Relaxed structures: Im-3m Mo(100) on P4/nmm SrTiN2(001)

8 cells of Mo(100) on 5 of SrTiN2(001), with [011] along [120]; the film is strained by −2.7% and −2.7% in the plane and +1.7% along its normal. The learned potential PET-MAD placed the film on the substrate, for up to three pairs of terminations. DFT then relaxed up to 6 Å on each side of the interface, with the rest of the substrate held and the rest of the film rigid, and the same atoms of each slab alone.

The interface (Mo64N60Sr30Ti30), relaxed in r2SCAN+rVV10:
184
Lattice="3.877 7.7541 0 -7.7541 3.877 0 0 0 48" pbc="T T F"
Sr -3.87 1.942 7.031
Sr 0.007 1.942 7.031
Sr -3.87 5.819 7.031
Sr 0.007 5.819 7.031
Sr -3.87 9.696 7.031
N -5.812 3.877 7.188
N -1.935 3.877 7.188
N -5.812 7.754 7.188
N -1.935 7.754 7.188
N 1.942 7.754 7.188
Ti -5.814 3.88 9.003
Ti -1.937 3.88 9.003
Ti 1.94 3.88 9.003
Ti -1.937 7.757 9.003
Ti 1.941 7.757 9.003
N -0.002 0.002 9.663
N -1.942 1.941 9.665
N -3.879 3.879 9.663
N -0.002 3.879 9.663
N -5.819 5.818 9.665
N -1.942 5.818 9.665
N 1.935 5.818 9.665
N -3.879 7.756 9.663
N -0.002 7.756 9.663
N -1.942 9.695 9.665
Ti -3.877 1.94 10.321
Ti 0 1.94 10.321
Ti -3.877 5.817 10.321
Ti 0 5.817 10.321
Ti -3.877 9.694 10.321
N -3.877 1.939 12.149
N 0 1.938 12.149
N -3.877 5.816 12.149
N 0 5.816 12.149
N -3.877 9.693 12.149
Sr -5.816 3.877 12.255
Sr -1.939 3.877 12.255
Sr 1.939 3.877 12.255
Sr -1.939 7.754 12.255
Sr 1.938 7.754 12.255
Sr -3.877 1.939 14.745
Sr 0 1.938 14.745
Sr -3.877 5.816 14.745
Sr 0 5.816 14.745
Sr -3.877 9.693 14.745
N -5.816 3.877 14.852
N -1.939 3.877 14.852
N 1.939 3.877 14.852
N -1.939 7.754 14.852
N 1.938 7.754 14.852
Ti -5.816 3.877 16.68
Ti -1.939 3.877 16.68
Ti 1.939 3.877 16.68
Ti -1.939 7.754 16.68
Ti 1.938 7.754 16.68
N 0 0 17.346
N -1.939 1.938 17.346
N -3.877 3.877 17.346
N 0 3.877 17.346
N -5.816 5.816 17.346
N -1.939 5.816 17.346
N 1.939 5.816 17.346
N -3.877 7.754 17.346
N 0 7.754 17.346
N -1.939 9.693 17.346
Ti -3.877 1.939 18.013
Ti 0 1.938 18.013
Ti -3.877 5.816 18.013
Ti 0 5.816 18.013
Ti -3.877 9.693 18.013
N -3.877 1.939 19.841
N 0 1.938 19.841
N -3.877 5.816 19.841
N 0 5.816 19.841
N -3.877 9.693 19.841
Sr -5.816 3.877 19.947
Sr -1.939 3.877 19.947
Sr 1.939 3.877 19.947
Sr -1.939 7.754 19.947
Sr 1.938 7.754 19.947
Sr -3.877 1.939 22.437
Sr 0 1.938 22.437
Sr -3.877 5.816 22.437
Sr 0 5.816 22.437
Sr -3.877 9.693 22.437
N -5.816 3.877 22.544
N -1.939 3.877 22.544
N 1.939 3.877 22.544
N -1.939 7.754 22.544
N 1.938 7.754 22.544
Ti -5.808 3.889 24.364
Ti -1.947 3.87 24.369
Ti 1.935 3.875 24.36
Ti -1.934 7.748 24.368
Ti 1.936 7.753 24.369
N 0.002 0.019 25.031
N -1.942 5.804 25.029
N 1.933 5.809 25.028
N -3.876 7.744 24.983
N -1.921 9.699 24.972
N -1.947 1.932 25.075
N -3.877 3.877 25.078
N -0.009 3.865 25.056
N -5.813 5.823 25.081
N 0.001 7.745 25.062
Ti -3.855 9.687 25.583
Ti 0.002 1.964 25.747
Ti -3.872 5.819 25.737
Ti -0.042 5.815 25.729
Ti -0.003 9.663 25.732
Sr 1.902 3.913 27.44
N -3.836 9.692 27.408
Sr -5.693 3.852 27.511
Sr -2.028 3.859 27.491
Sr 1.984 7.838 27.516
N -3.831 1.919 27.596
N -0.024 2.055 27.635
N -3.884 5.74 27.596
N -0.126 5.758 27.573
Sr -1.873 7.668 27.805
Mo -3.659 9.633 29.325
Mo -0.123 2.758 29.723
Mo -3.488 2.016 29.827
Mo -4.007 5.357 29.779
Mo -0.672 5.555 29.762
Mo -7.174 4.201 30.126
Mo 1.697 6.779 30.224
Mo -5.138 7.881 30.279
Mo -2.301 3.978 31.193
Mo -5.189 3.028 31.353
Mo -3.063 6.955 31.391
Mo -0.33 7.9 31.402
Mo -1.376 1.15 31.492
Mo -6.049 5.973 31.603
Mo 0.65 4.909 31.682
Mo -4.205 9.863 31.845
Mo -3.255 2.096 33.104
Mo -4.129 4.957 33.099
Mo -1.27 5.922 33.121
Mo -0.345 3.014 33.179
Mo -7.064 4.05 33.204
Mo 1.602 6.946 33.239
Mo -2.204 8.848 33.188
Mo -5.123 7.848 33.26
Mo -1.28 1.107 34.72
Mo -5.136 3.031 34.705
Mo -2.248 3.999 34.685
Mo 0.668 4.968 34.748
Mo -6.102 5.932 34.748
Mo -3.192 6.902 34.712
Mo -0.303 7.879 34.722
Mo -4.169 9.823 34.797
Mo -3.21 2.063 36.355
Mo -0.303 3.032 36.355
Mo -7.087 4.002 36.355
Mo -4.18 4.971 36.355
Mo -1.272 5.94 36.355
Mo 1.636 6.91 36.355
Mo -5.149 7.879 36.355
Mo -2.241 8.848 36.355
Mo -1.271 1.095 37.928
Mo -5.148 3.034 37.928
Mo -2.24 4.003 37.928
Mo 0.668 4.973 37.928
Mo -6.117 5.942 37.928
Mo -3.209 6.911 37.928
Mo -0.302 7.88 37.928
Mo -4.179 9.819 37.928
Mo -3.207 2.064 39.611
Mo -0.299 3.033 39.611
Mo -7.084 4.003 39.611
Mo -4.176 4.972 39.611
Mo -1.268 5.941 39.611
Mo 1.639 6.91 39.611
Mo -5.146 7.88 39.611
Mo -2.238 8.849 39.611
Mo -1.262 1.094 41.033
Mo -5.14 3.033 41.033
Mo -2.232 4.002 41.033
Mo 0.676 4.971 41.033
Mo -6.109 5.941 41.033
Mo -3.201 6.91 41.033
Mo -0.293 7.879 41.033
Mo -4.17 9.818 41.033

The strained slab of Im-3m Mo(100) alone (Mo64), relaxed in r2SCAN+rVV10:
64
Lattice="3.877 7.7541 0 -7.7541 3.877 0 0 0 25.6" pbc="T T F"
Mo -0.245 3.23 7.309
Mo -4.122 5.167 7.309
Mo -1.444 5.674 7.31
Mo -5.319 7.609 7.309
Mo -3.249 2.068 7.397
Mo -7.124 4.009 7.397
Mo 1.558 6.832 7.397
Mo -2.324 8.773 7.397
Mo -1.338 1.042 8.752
Mo -5.215 2.98 8.752
Mo -2.312 3.938 8.842
Mo 0.623 4.964 8.843
Mo -6.19 5.877 8.843
Mo -3.254 6.902 8.843
Mo -0.352 7.86 8.752
Mo -4.229 9.799 8.753
Mo -3.274 2.017 10.473
Mo -0.367 2.985 10.454
Mo -7.151 3.956 10.473
Mo -4.244 4.923 10.454
Mo -1.324 5.917 10.454
Mo 1.583 6.885 10.473
Mo -5.201 7.856 10.454
Mo -2.294 8.823 10.473
Mo -1.328 1.062 12.003
Mo -5.205 3 12.003
Mo -2.301 3.962 12.014
Mo 0.611 4.94 12.014
Mo -6.178 5.9 12.014
Mo -3.266 6.879 12.014
Mo -0.362 7.84 12.003
Mo -4.239 9.779 12.003
Mo -3.268 2.028 13.635
Mo -0.36 2.997 13.635
Mo -7.145 3.966 13.635
Mo -4.237 4.935 13.635
Mo -1.33 5.905 13.635
Mo 1.578 6.874 13.635
Mo -5.207 7.843 13.635
Mo -2.299 8.812 13.635
Mo -1.329 1.06 15.208
Mo -5.206 2.998 15.208
Mo -2.298 3.968 15.208
Mo 0.61 4.937 15.208
Mo -6.175 5.906 15.208
Mo -3.267 6.875 15.208
Mo -0.359 7.845 15.208
Mo -4.237 9.783 15.208
Mo -3.265 2.028 16.891
Mo -0.357 2.998 16.891
Mo -7.142 3.967 16.891
Mo -4.234 4.936 16.891
Mo -1.326 5.905 16.891
Mo 1.582 6.875 16.891
Mo -5.203 7.844 16.891
Mo -2.295 8.813 16.891
Mo -1.32 1.059 18.314
Mo -5.197 2.997 18.314
Mo -2.289 3.966 18.314
Mo 0.618 4.936 18.314
Mo -6.166 5.905 18.314
Mo -3.259 6.874 18.314
Mo -0.351 7.843 18.314
Mo -4.228 9.782 18.314
